Relaxed structures: Pnma GeSe(100) on P63/mmc GaSe(0001)

5 cells of GeSe(100) on 7 of GaSe(0001), with [010] along [11-20]; the film is strained by +3.7% and −4.6% in the plane and +0.2% along its normal. The learned potential PET-MAD placed the film on the substrate, for up to three pairs of terminations. DFT then relaxed up to 6 Å on each side of the interface, with the rest of the substrate held and the rest of the film rigid, and the same atoms of each slab alone.

The interface (42 Ga, 50 Ge and 92 Se atoms), relaxed in r2SCAN+rVV10:
184
Lattice="3.7575 0 0 -1.8787 22.7786 0 0 0 64" pbc="T T F"
Se -0.001 2.173 7.573
Se 1.878 5.427 7.573
Se -0.001 8.681 7.573
Se 1.878 11.935 7.573
Se -0.001 15.189 7.573
Se 1.878 18.443 7.573
Se -0.001 21.697 7.573
Ga 1.877 1.087 8.736
Ga -0.002 4.341 8.736
Ga 1.877 7.596 8.736
Ga -0.002 10.85 8.736
Ga 1.877 14.104 8.736
Ga -0.002 17.358 8.736
Ga 1.877 20.612 8.736
Ga 1.88 1.085 11.177
Ga 0.001 4.339 11.177
Ga 1.88 7.593 11.177
Ga 0.001 10.847 11.177
Ga 1.88 14.101 11.177
Ga 0.001 17.355 11.177
Ga 1.88 20.609 11.177
Se 0 2.169 12.338
Se 1.879 5.423 12.338
Se 0 8.678 12.338
Se 1.879 11.932 12.338
Se 0 15.186 12.338
Se 1.879 18.44 12.338
Se 0 21.694 12.338
Se 1.879 1.085 15.598
Se 0 4.339 15.598
Se 1.879 7.593 15.598
Se 0 10.847 15.598
Se 1.879 14.101 15.598
Se 0 17.355 15.598
Se 1.879 20.609 15.598
Ga 0 2.169 16.757
Ga 1.879 5.423 16.757
Ga 0 8.678 16.757
Ga 1.879 11.932 16.757
Ga 0 15.186 16.757
Ga 1.879 18.44 16.757
Ga 0 21.694 16.757
Ga 0 2.169 19.191
Ga 1.879 5.423 19.191
Ga 0 8.678 19.191
Ga 1.879 11.932 19.191
Ga 0 15.186 19.191
Ga 1.879 18.44 19.191
Ga 0 21.694 19.191
Se 1.879 1.085 20.35
Se 0 4.339 20.35
Se 1.879 7.593 20.35
Se 0 10.847 20.35
Se 1.879 14.101 20.35
Se 0 17.355 20.35
Se 1.879 20.609 20.35
Se 0 2.169 23.61
Se 1.879 5.423 23.61
Se 0 8.678 23.61
Se 1.879 11.932 23.61
Se 0 15.186 23.61
Se 1.879 18.44 23.61
Se 0 21.694 23.61
Ga 1.879 1.083 24.765
Ga 0 4.339 24.767
Ga 1.88 7.596 24.771
Ga 0.002 10.849 24.769
Ga 1.879 14.101 24.767
Ga -0.002 17.358 24.771
Ga 1.877 20.609 24.771
Ga 1.872 1.068 27.195
Ga -0.001 4.343 27.199
Ga 1.887 7.606 27.206
Ga 0.018 10.85 27.202
Ga 1.889 14.099 27.199
Ga -0.009 17.364 27.206
Ga 1.862 20.602 27.206
Se -0.005 2.161 28.344
Se 1.879 5.427 28.356
Se 0.011 8.687 28.371
Se 1.898 11.934 28.365
Se 0.009 15.186 28.353
Se 1.864 18.435 28.377
Se -0.019 21.686 28.367
Ge 3.52 2.636 31.733
Ge 0.065 7.062 31.73
Ge 0.419 11.636 31.655
Ge 0.833 16.224 31.657
Ge 1.312 20.836 31.678
Se 1.619 0.9 31.857
Se 2.272 9.912 31.858
Se -1.081 14.498 31.87
Se -0.595 19.116 31.877
Se 1.918 5.359 32.008
Se 0.589 12.207 34.129
Se 1.037 16.797 34.125
Se 1.451 21.383 34.144
Se -0.12 3.093 34.237
Se 0.223 7.673 34.178
Ge 1.491 0.324 34.351
Ge 2.139 9.393 34.367
Ge 2.51 13.925 34.361
Ge -0.792 18.517 34.36
Ge 1.794 4.806 34.499
Ge 3.345 1.346 37.156
Ge -0.037 5.902 37.156
Ge 0.339 10.457 37.156
Ge 0.715 15.013 37.156
Ge 1.091 19.569 37.156
Se 1.509 3.036 37.436
Se 1.885 7.592 37.436
Se 2.26 12.148 37.436
Se -1.121 16.704 37.436
Se -0.746 21.259 37.436
Se 3.201 0.76 39.66
Se -0.181 5.315 39.66
Se 0.195 9.871 39.66
Se 0.571 14.427 39.66
Se 0.947 18.983 39.66
Ge 1.65 3.621 39.94
Ge 2.026 8.177 39.94
Ge 2.402 12.733 39.94
Ge -0.98 17.288 39.94
Ge -0.604 21.844 39.94
Ge 3.382 2.537 42.621
Ge 0 7.093 42.621
Ge 0.376 11.649 42.621
Ge 0.752 16.204 42.621
Ge 1.128 20.76 42.621
Se 1.462 0.849 42.907
Se 1.838 5.404 42.907
Se 2.214 9.96 42.907
Se -1.168 14.516 42.907
Se -0.792 19.072 42.907
Se -0.229 3.127 45.121
Se 0.147 7.683 45.121
Se 0.522 12.239 45.121
Se 0.898 16.794 45.121
Se 1.274 21.35 45.121
Ge 1.32 0.264 45.405
Ge 1.696 4.82 45.405
Ge 2.072 9.375 45.405
Ge 2.447 13.931 45.405
Ge -0.934 18.487 45.405
Ge 3.345 1.346 48.081
Ge -0.037 5.902 48.081
Ge 0.339 10.457 48.081
Ge 0.715 15.013 48.081
Ge 1.091 19.569 48.081
Se 1.509 3.036 48.361
Se 1.885 7.592 48.361
Se 2.26 12.148 48.361
Se -1.121 16.704 48.361
Se -0.746 21.259 48.361
Se 3.201 0.76 50.585
Se -0.181 5.315 50.585
Se 0.195 9.871 50.585
Se 0.571 14.427 50.585
Se 0.947 18.983 50.585
Ge 1.65 3.621 50.864
Ge 2.026 8.177 50.864
Ge 2.402 12.733 50.864
Ge -0.98 17.288 50.864
Ge -0.604 21.844 50.864
Ge 3.46 2.55 53.664
Ge 0.078 7.106 53.664
Ge 0.453 11.662 53.664
Ge 0.829 16.218 53.664
Ge 1.205 20.773 53.664
Se 1.537 0.84 53.905
Se 1.912 5.396 53.905
Se 2.288 9.951 53.905
Se -1.094 14.507 53.905
Se -0.718 19.063 53.905
Se -0.146 3.137 56.142
Se 0.23 7.693 56.142
Se 0.606 12.249 56.142
Se 0.981 16.805 56.142
Se 1.357 21.36 56.142
Ge 1.389 0.29 56.379
Ge 1.764 4.846 56.379
Ge 2.14 9.402 56.379
Ge 2.516 13.957 56.379
Ge -0.866 18.513 56.379

The strained slab of Pnma GeSe(100) alone (50 Ge and 50 Se atoms), relaxed in r2SCAN+rVV10:
100
Lattice="3.7575 0 0 -1.8787 22.7786 0 0 0 38.4" pbc="T T F"
Ge 3.496 2.584 6.865
Ge 0.114 7.14 6.866
Ge 0.489 11.696 6.864
Ge 0.865 16.251 6.862
Ge 1.242 20.807 6.863
Se 1.59 0.871 7.078
Se 1.965 5.428 7.08
Se 2.341 9.984 7.08
Se -1.041 14.539 7.077
Se -0.664 19.095 7.077
Se -0.106 3.138 9.334
Se 0.269 7.693 9.335
Se 0.644 12.248 9.334
Se 1.021 16.804 9.332
Se 1.397 21.362 9.332
Ge 1.436 0.299 9.566
Ge 1.811 4.854 9.567
Ge 2.187 9.409 9.567
Ge 2.562 13.964 9.565
Ge -0.819 18.521 9.564
Ge 3.385 1.359 12.345
Ge 0.004 5.915 12.345
Ge 0.379 10.471 12.345
Ge 0.755 15.027 12.345
Ge 1.131 19.582 12.345
Se 1.549 3.05 12.624
Se 1.925 7.606 12.624
Se 2.301 12.162 12.624
Se -1.081 16.717 12.624
Se -0.705 21.273 12.624
Se 3.241 0.773 14.848
Se -0.14 5.329 14.848
Se 0.235 9.885 14.848
Se 0.611 14.44 14.848
Se 0.987 18.996 14.848
Ge 1.69 3.635 15.128
Ge 2.066 8.191 15.128
Ge 2.442 12.746 15.128
Ge -0.94 17.302 15.128
Ge -0.564 21.858 15.128
Ge 3.422 2.551 17.809
Ge 0.041 7.107 17.809
Ge 0.416 11.662 17.809
Ge 0.792 16.218 17.809
Ge 1.168 20.774 17.809
Se 1.503 0.862 18.095
Se 1.878 5.418 18.095
Se 2.254 9.974 18.095
Se -1.128 14.529 18.095
Se -0.752 19.085 18.095
Se -0.189 3.141 20.309
Se 0.187 7.696 20.309
Se 0.563 12.252 20.309
Se 0.938 16.808 20.309
Se 1.314 21.364 20.309
Ge 1.361 0.278 20.594
Ge 1.736 4.833 20.594
Ge 2.112 9.389 20.594
Ge 2.488 13.945 20.594
Ge -0.894 18.5 20.594
Ge 3.385 1.359 23.269
Ge 0.004 5.915 23.269
Ge 0.379 10.471 23.269
Ge 0.755 15.027 23.269
Ge 1.131 19.582 23.269
Se 1.549 3.05 23.549
Se 1.925 7.606 23.549
Se 2.301 12.162 23.549
Se -1.081 16.717 23.549
Se -0.705 21.273 23.549
Se 3.241 0.773 25.773
Se -0.14 5.329 25.773
Se 0.235 9.885 25.773
Se 0.611 14.44 25.773
Se 0.987 18.996 25.773
Ge 1.69 3.635 26.053
Ge 2.066 8.191 26.053
Ge 2.442 12.746 26.053
Ge -0.94 17.302 26.053
Ge -0.564 21.858 26.053
Ge 3.5 2.564 28.852
Ge 0.118 7.12 28.852
Ge 0.494 11.675 28.852
Ge 0.87 16.231 28.852
Ge 1.245 20.787 28.852
Se 1.577 0.854 29.093
Se 1.953 5.409 29.093
Se 2.328 9.965 29.093
Se -1.053 14.521 29.093
Se -0.678 19.076 29.093
Se -0.106 3.151 31.33
Se 0.27 7.707 31.33
Se 0.646 12.262 31.33
Se 1.022 16.818 31.33
Se 1.397 21.374 31.33
Ge 1.429 0.304 31.567
Ge 1.805 4.86 31.567
Ge 2.181 9.415 31.567
Ge 2.556 13.971 31.567
Ge -0.825 18.527 31.567
